Relaxed structures: C2/m BiS2(10-1) on Pnnm In4Se3(010)

1 cell of BiS2(10-1) on 1 of In4Se3(010), with [010] along [001]; the film is strained by +1.5% and −2.7% in the plane and +0.5% along its normal. The learned potential PET-MAD placed the film on the substrate, for up to three pairs of terminations. DFT then relaxed up to 6 Å on each side of the interface, with the rest of the substrate held and the rest of the film rigid, and the same atoms of each slab alone.

The interface (16 Bi, 24 In, 32 S and 18 Se atoms), relaxed in r2SCAN+rVV10:
90
Lattice="4.0851 0 0 0 12.3722 0 0 0 61.44" pbc="T T F"
Se 4.082 8.149 6.891
In 4.083 11.017 7.258
In 2.038 7.889 8.52
Se 2.042 10.443 9.564
In 2.05 6.507 10.932
Se 2.051 1.744 11.416
In 4.084 10.434 11.393
Se 0.005 7.881 12.179
In 2.04 4.151 12.465
In 0.011 0.523 12.713
Se 0 4.319 14.219
In 2.043 7.49 14.575
Se 2.043 10.444 14.583
In 0 1.779 15.181
In 0 10.593 16.254
Se 2.043 1.928 16.852
In 2.043 4.882 16.86
Se 0 8.053 17.216
In 0 12.056 18.608
In 2.043 8.176 18.974
Se 0 4.465 19.247
Se 2.043 10.651 19.911
In 0 1.99 20.184
In 2.043 5.87 20.55
Se 2.043 1.867 21.941
Se 0 8.114 22.306
In 0 11.068 22.298
In 2.043 4.407 22.903
In 2.043 7.965 23.977
In 0 1.304 24.582
Se 0 4.258 24.574
Se 2.043 10.506 24.939
In 2.024 6.764 26.477
In 4.081 10.39 26.671
Se 2.086 1.828 27.09
Se 4.072 8.009 27.793
In 2.001 4.395 27.925
In 0.058 0.378 28.171
Se 4.019 4.134 29.662
In 0.243 0.648 30.912
In 3.69 6.101 31.332
Se 2.296 2.067 31.838
Bi 2.094 8.274 32.595
S 0.266 11.359 32.831
S 1.571 5.69 32.907
Bi 2.214 0.499 34.088
S 0.303 2.545 34.462
S 3.451 8.05 34.784
S 2.863 9.773 35.77
S 0.736 3.091 36.414
Bi 2.821 5.085 36.43
S 0.792 12.301 36.881
S 0.794 6.703 37.419
Bi 0.757 9.868 37.793
Bi 2.808 1.012 38.499
S 2.81 4.167 38.862
S 2.809 10.953 39.429
Bi 0.769 5.74 39.883
S 2.806 7.797 40.02
S 0.766 1.038 40.509
S 0.769 2.856 41.48
S 2.813 8.477 41.979
Bi 0.768 10.525 42.099
S 2.811 5.327 42.557
S 2.812 12.098 43.121
Bi 2.814 2.893 43.489
Bi 0.765 6.396 44.192
S 0.767 9.551 44.555
S 0.767 3.964 45.122
Bi 2.811 11.124 45.576
S 0.764 0.808 45.713
S 2.808 6.422 46.202
S 2.812 8.24 47.173
S 0.771 1.489 47.672
Bi 2.811 3.537 47.792
S 0.769 10.71 48.25
S 0.769 5.11 48.814
Bi 0.771 8.277 49.182
Bi 2.879 11.914 49.718
S 2.826 2.605 50.262
S 2.797 9.454 50.725
Bi 0.629 4.249 51.403
S 2.866 6.305 51.438
S 0.797 11.885 51.703
S 0.571 1.256 52.746
Bi 0.3 9.314 53.234
S 2.751 7.073 53.354
S 3.031 3.782 53.955
Bi 2.654 1.463 54.524
S 2.595 10.467 54.567

The strained slab of C2/m BiS2(10-1) alone (16 Bi and 32 S atoms), relaxed in r2SCAN+rVV10:
48
Lattice="4.0851 0 0 0 12.3722 0 0 0 34.56" pbc="T T F"
Bi 0.534 7.866 6.577
S 0.561 11.195 6.573
S 1.062 5.579 7.105
S 0.673 2.225 7.738
Bi 2.344 0.022 7.899
S 2.541 8.072 8.383
S 2.849 9.812 9.417
S 0.795 2.999 9.655
Bi 2.691 5.033 9.73
S 0.757 12.223 10.407
S 0.784 6.686 10.838
Bi 0.86 9.774 11.429
Bi 2.807 1.03 11.939
S 2.809 4.185 12.302
S 2.809 10.971 12.869
Bi 0.768 5.759 13.323
S 2.806 7.815 13.46
S 0.765 1.056 13.949
S 0.769 2.874 14.92
S 2.813 8.496 15.419
Bi 0.768 10.543 15.539
S 2.811 5.345 15.997
S 2.811 12.117 16.561
Bi 2.813 2.912 16.929
Bi 0.765 6.414 17.632
S 0.767 9.569 17.995
S 0.766 3.982 18.562
Bi 2.811 11.142 19.016
S 0.763 0.826 19.153
S 2.808 6.44 19.642
S 2.812 8.258 20.613
S 0.771 1.507 21.112
Bi 2.81 3.555 21.232
S 0.768 10.729 21.69
S 0.769 5.128 22.254
Bi 0.771 8.295 22.622
Bi 2.879 11.932 23.158
S 2.826 2.623 23.702
S 2.797 9.472 24.165
Bi 0.629 4.267 24.843
S 2.865 6.323 24.878
S 0.796 11.903 25.143
S 0.571 1.274 26.186
Bi 0.3 9.332 26.674
S 2.75 7.091 26.794
S 3.03 3.8 27.395
Bi 2.653 1.481 27.964
S 2.595 10.485 28.007
